Relaxed structures from a DFT study of the Σ33 (118)[1-10] symmetric tilt grain boundary in bcc Ta

They can include metastable forms and reference structures, such as a clean host or a free molecule. Learned potentials proposed many of the starting structures, and made any amorphous part.

One form of the boundary (Ta62), relaxed in r2SCAN:
62
Lattice="4.6737 0 0 2.3369 9.4924 0 0 0 25.3674" pbc="T T T"
Ta 2.912 7.07 0.035
Ta 5.266 9.372 0.45
Ta 0.621 2.174 0.845
Ta 2.928 4.481 1.269
Ta 5.184 6.777 1.656
Ta 2.881 9.089 2.074
Ta 3.045 1.889 2.47
Ta 5.355 4.214 2.874
Ta 2.735 6.488 3.295
Ta 5.08 8.83 3.669
Ta 0.862 1.597 4.149
Ta 3.217 3.935 4.451
Ta 4.866 6.257 5.027
Ta 2.486 8.524 5.22
Ta 3.475 1.485 5.949
Ta 1.149 3.692 5.98
Ta 4.571 8.482 6.743
Ta 2.194 6.243 6.888
Ta 3.749 3.881 7.506
Ta 1.439 1.559 7.775
Ta 6.641 8.783 8.284
Ta 4.304 6.437 8.64
Ta 1.633 4.17 9.075
Ta 3.948 1.841 9.471
Ta 4.147 9.045 9.875
Ta 1.844 6.729 10.289
Ta 4.074 4.432 10.677
Ta 1.705 2.126 11.099
Ta 6.423 9.323 11.491
Ta 4.108 7.019 11.91
Ta 1.766 4.722 12.313
Ta 4.098 2.423 12.719
Ta 1.745 0.12 13.134
Ta 6.389 7.318 13.529
Ta 4.082 5.012 13.953
Ta 1.827 2.715 14.34
Ta 4.13 0.404 14.758
Ta 3.966 7.603 15.154
Ta 1.656 5.279 15.557
Ta 4.275 3.004 15.979
Ta 1.931 0.662 16.353
Ta 6.148 7.895 16.833
Ta 3.793 5.557 17.134
Ta 2.145 3.235 17.711
Ta 4.524 0.968 17.904
Ta 3.535 8.007 18.633
Ta 5.861 5.801 18.664
Ta 2.439 1.011 19.426
Ta 4.816 3.249 19.572
Ta 3.262 5.612 20.19
Ta 5.571 7.933 20.458
Ta 0.37 0.709 20.967
Ta 2.707 3.056 21.324
Ta 5.378 5.322 21.759
Ta 3.063 7.652 22.155
Ta 2.864 0.447 22.559
Ta 5.167 2.763 22.973
Ta 2.936 5.06 23.36
Ta 5.306 7.367 23.783
Ta 0.588 0.169 24.174
Ta 2.903 2.473 24.594
Ta 5.245 4.771 24.996

One form of the boundary (Ta60), relaxed in r2SCAN:
60
Lattice="4.6737 0 0 2.3369 9.4924 0 0 0 24.5175" pbc="T T T"
Ta 4.303 7.146 0.025
Ta 4.3 0 0.492
Ta 1.966 2.346 0.96
Ta 4.368 4.598 1.331
Ta 2.015 6.852 1.658
Ta 4.313 9.197 2.057
Ta 4.226 2.077 2.585
Ta 2.06 4.325 3.026
Ta 4.435 6.547 3.278
Ta 6.704 8.934 3.609
Ta 1.705 1.812 4.201
Ta 4.489 4.071 4.792
Ta 2.205 6.314 4.922
Ta 4.5 8.656 5.139
Ta 3.666 1.513 5.845
Ta 2.337 3.987 6.622
Ta 4.674 6.219 6.622
Ta 2.337 8.471 6.622
Ta 1.008 1.513 7.398
Ta 4.848 8.656 8.104
Ta 2.469 6.314 8.321
Ta 4.858 4.071 8.451
Ta 2.969 1.812 9.042
Ta 2.643 8.934 9.634
Ta 4.912 6.547 9.965
Ta 2.614 4.325 10.217
Ta 5.122 2.077 10.658
Ta 5.034 9.197 11.186
Ta 2.659 6.852 11.585
Ta 4.98 4.598 11.912
Ta 2.707 2.346 12.284
Ta 0.373 0 12.751
Ta 5.044 7.146 13.218
Ta 2.643 4.895 13.59
Ta 4.996 2.64 13.917
Ta 2.697 0.295 14.316
Ta 2.785 7.416 14.844
Ta 4.951 5.168 15.285
Ta 2.575 2.945 15.537
Ta 0.306 0.558 15.868
Ta 5.306 7.68 16.46
Ta 2.521 5.421 17.051
Ta 4.806 3.178 17.18
Ta 2.511 0.836 17.398
Ta 3.345 7.979 18.104
Ta 4.674 1.021 18.88
Ta 2.337 3.274 18.88
Ta 4.674 5.505 18.88
Ta 6.003 7.979 19.657
Ta 2.163 0.836 20.363
Ta 4.541 3.178 20.58
Ta 2.152 5.421 20.71
Ta 4.042 7.68 21.3
Ta 4.368 0.558 21.893
Ta 2.098 2.945 22.224
Ta 4.397 5.168 22.476
Ta 1.889 7.416 22.917
Ta 1.977 0.295 23.445
Ta 4.351 2.64 23.844
Ta 2.031 4.895 24.171

One form of the boundary (Ta62), relaxed in r2SCAN:
62
Lattice="4.6737 0 0 2.3369 9.4924 0 0 0 25.4631" pbc="T T T"
Ta 4.674 4.618 0.043
Ta 2.337 6.85 0.393
Ta 4.674 9.172 0.76
Ta 4.674 2.063 1.252
Ta 2.337 4.385 1.72
Ta 4.674 6.556 2.083
Ta 2.337 8.833 2.334
Ta 2.337 1.825 2.765
Ta 4.674 4.171 3.49
Ta 2.337 6.264 3.836
Ta 4.674 8.558 3.919
Ta 4.674 1.511 4.18
Ta 2.337 1.219 5.563
Ta 2.337 3.955 5.563
Ta 4.674 6.174 5.563
Ta 2.337 8.484 5.563
Ta 4.674 1.511 6.946
Ta 4.674 8.558 7.207
Ta 2.337 6.264 7.29
Ta 4.674 4.171 7.636
Ta 2.337 1.825 8.362
Ta 2.337 8.833 8.792
Ta 4.674 6.556 9.043
Ta 2.337 4.385 9.406
Ta 4.674 2.063 9.874
Ta 4.674 9.172 10.366
Ta 2.337 6.85 10.733
Ta 4.674 4.618 11.084
Ta 2.337 2.355 11.478
Ta 0 0 11.929
Ta 4.674 7.138 12.379
Ta 2.337 4.874 12.774
Ta 4.674 2.642 13.124
Ta 2.337 0.32 13.492
Ta 2.337 7.429 13.984
Ta 4.674 5.107 14.452
Ta 2.337 2.937 14.814
Ta 4.674 0.659 15.066
Ta 4.674 7.667 15.496
Ta 2.337 5.322 16.222
Ta 4.674 3.229 16.568
Ta 2.337 0.934 16.651
Ta 2.337 7.981 16.912
Ta 4.674 1.008 18.295
Ta 2.337 3.318 18.295
Ta 4.674 5.538 18.295
Ta 4.674 8.273 18.295
Ta 2.337 7.981 19.677
Ta 2.337 0.934 19.938
Ta 4.674 3.229 20.022
Ta 2.337 5.322 20.367
Ta 4.674 7.667 21.093
Ta 4.674 0.659 21.523
Ta 2.337 2.937 21.775
Ta 4.674 5.107 22.137
Ta 2.337 7.429 22.605
Ta 2.337 0.32 23.097
Ta 4.674 2.642 23.465
Ta 2.337 4.874 23.815
Ta 4.674 7.138 24.21
Ta 0 0 24.66
Ta 2.337 2.355 25.111

One form of the boundary (Ta120), relaxed in r2SCAN:
120
Lattice="9.3474 0 0 2.3369 9.4924 0 0 0 24.7927" pbc="T T T"
Ta 2.331 7.426 0.013
Ta 6.969 7.414 0.047
Ta 2.38 0.302 0.454
Ta 6.972 0.307 0.479
Ta 4.678 2.621 0.826
Ta 9.359 2.652 0.882
Ta 2.346 4.878 1.225
Ta 7.007 4.892 1.239
Ta 4.675 7.158 1.626
Ta 9.337 7.162 1.622
Ta 0 0 2.059
Ta 4.674 0 2.059
Ta 2.348 2.33 2.495
Ta 7.01 2.334 2.491
Ta 4.677 4.6 2.878
Ta 9.338 4.615 2.892
Ta 2.325 6.841 3.235
Ta 7.006 6.871 3.292
Ta 4.712 9.185 3.638
Ta 9.305 9.19 3.663
Ta 4.715 2.078 4.07
Ta 9.353 2.067 4.105
Ta 2.35 4.332 4.547
Ta 6.996 4.339 4.585
Ta 4.677 6.449 4.898
Ta 9.33 6.584 4.9
Ta 2.32 8.873 5.133
Ta 7.009 9 5.348
Ta 2.479 1.805 5.63
Ta 6.939 1.854 5.725
Ta 9.374 4.148 6.221
Ta 4.666 3.86 6.497
Ta 2.333 6.237 6.565
Ta 7.007 6.24 6.57
Ta 4.605 8.484 6.668
Ta 9.38 8.718 6.809
Ta 9.343 1.534 6.964
Ta 2.717 1.201 8.257
Ta 5.584 1.628 8.257
Ta 7.227 3.814 8.257
Ta 2.229 3.89 8.257
Ta 4.683 6.048 8.257
Ta 9.335 6.2 8.257
Ta 6.965 8.423 8.257
Ta 2.391 8.459 8.257
Ta 9.343 1.534 9.55
Ta 9.38 8.718 9.705
Ta 4.605 8.484 9.846
Ta 2.333 6.237 9.949
Ta 7.007 6.24 9.943
Ta 4.666 3.86 10.017
Ta 9.374 4.148 10.293
Ta 6.939 1.854 10.788
Ta 2.479 1.805 10.883
Ta 7.009 9 11.166
Ta 2.32 8.873 11.381
Ta 4.677 6.449 11.615
Ta 9.33 6.584 11.613
Ta 6.996 4.339 11.929
Ta 2.35 4.332 11.967
Ta 4.715 2.078 12.443
Ta 9.353 2.067 12.409
Ta 4.712 9.185 12.876
Ta 9.305 9.19 12.85
Ta 7.006 6.871 13.222
Ta 2.325 6.841 13.278
Ta 4.677 4.6 13.635
Ta 9.338 4.615 13.622
Ta 2.348 2.33 14.018
Ta 7.01 2.334 14.023
Ta 0 0 14.455
Ta 4.674 0 14.455
Ta 4.675 7.158 14.887
Ta 9.337 7.162 14.892
Ta 2.346 4.878 15.288
Ta 7.007 4.892 15.274
Ta 9.359 2.652 15.631
Ta 4.678 2.621 15.688
Ta 6.972 0.307 16.034
Ta 2.38 0.302 16.06
Ta 2.331 7.426 16.501
Ta 6.969 7.414 16.466
Ta 9.334 5.16 16.943
Ta 4.688 5.153 16.981
Ta 2.355 2.908 17.297
Ta 7.007 3.043 17.294
Ta 9.365 0.619 17.529
Ta 4.676 0.492 17.744
Ta 9.205 7.687 18.026
Ta 4.745 7.639 18.122
Ta 2.31 5.345 18.617
Ta 7.018 5.632 18.893
Ta 4.677 3.252 18.967
Ta 9.351 3.255 18.961
Ta 7.079 1.008 19.064
Ta 2.304 0.774 19.205
Ta 2.342 7.958 19.36
Ta 9.293 1.034 20.653
Ta 4.719 1.069 20.653
Ta 2.349 3.293 20.653
Ta 7.001 3.444 20.653
Ta 9.455 5.603 20.653
Ta 4.458 5.679 20.653
Ta 6.101 7.864 20.653
Ta 8.967 8.292 20.653
Ta 2.342 7.958 21.946
Ta 2.304 0.774 22.101
Ta 7.079 1.008 22.242
Ta 4.677 3.252 22.339
Ta 9.351 3.255 22.345
Ta 7.018 5.632 22.413
Ta 2.31 5.345 22.689
Ta 4.745 7.639 23.184
Ta 9.205 7.687 23.28
Ta 4.676 0.492 23.562
Ta 9.365 0.619 23.777
Ta 2.355 2.908 24.01
Ta 7.007 3.043 24.012
Ta 4.688 5.153 24.325
Ta 9.334 5.16 24.363

The cleaved cell (Ta62, net moment 0.9 μB), relaxed in r2SCAN:
62
Lattice="4.6737 0 0 2.3369 9.4924 0 0 0 38.3674" pbc="T T F"
Ta 4.114 8.364 6.963
Ta 1.769 6.236 7.361
Ta 4.105 3.856 7.726
Ta 1.777 1.536 8.046
Ta 6.449 8.797 8.355
Ta 4.108 6.439 8.786
Ta 1.774 4.135 9.142
Ta 4.111 1.855 9.569
Ta 4.108 9.02 9.947
Ta 1.774 6.721 10.392
Ta 4.115 4.43 10.773
Ta 1.771 2.135 11.177
Ta 6.441 9.313 11.629
Ta 4.105 7.028 12.059
Ta 1.78 4.717 12.462
Ta 4.125 2.421 12.852
Ta 1.772 0.131 13.241
Ta 6.41 7.315 13.651
Ta 4.095 5.008 14.077
Ta 1.84 2.714 14.46
Ta 4.157 0.405 14.878
Ta 3.989 7.606 15.271
Ta 1.675 5.284 15.685
Ta 4.286 3.01 16.092
Ta 1.949 0.669 16.479
Ta 6.171 7.909 16.964
Ta 3.817 5.56 17.266
Ta 2.157 3.252 17.834
Ta 4.538 0.976 18.026
Ta 3.57 8.026 18.743
Ta 5.894 5.809 18.791
Ta 2.447 1.032 19.548
Ta 4.82 3.271 19.681
Ta 3.303 5.649 20.317
Ta 5.608 7.963 20.562
Ta 0.372 0.738 21.083
Ta 2.714 3.093 21.426
Ta 5.415 5.349 21.876
Ta 3.089 7.682 22.281
Ta 2.873 0.472 22.675
Ta 5.183 2.787 23.098
Ta 2.974 5.084 23.482
Ta 5.331 7.388 23.905
Ta 0.601 0.188 24.29
Ta 2.917 2.494 24.716
Ta 5.276 4.805 25.127
Ta 2.954 7.092 25.514
Ta 5.289 9.39 25.907
Ta 0.604 2.207 26.308
Ta 2.939 4.493 26.74
Ta 5.277 6.807 27.191
Ta 2.949 9.101 27.595
Ta 2.946 1.9 27.975
Ta 5.28 4.2 28.421
Ta 2.945 6.526 28.799
Ta 5.282 8.806 29.225
Ta 0.606 1.619 29.58
Ta 2.946 3.975 30.013
Ta 5.286 6.207 30.323
Ta 2.94 8.527 30.641
Ta 2.941 1.416 31.006
Ta 5.286 3.541 31.404
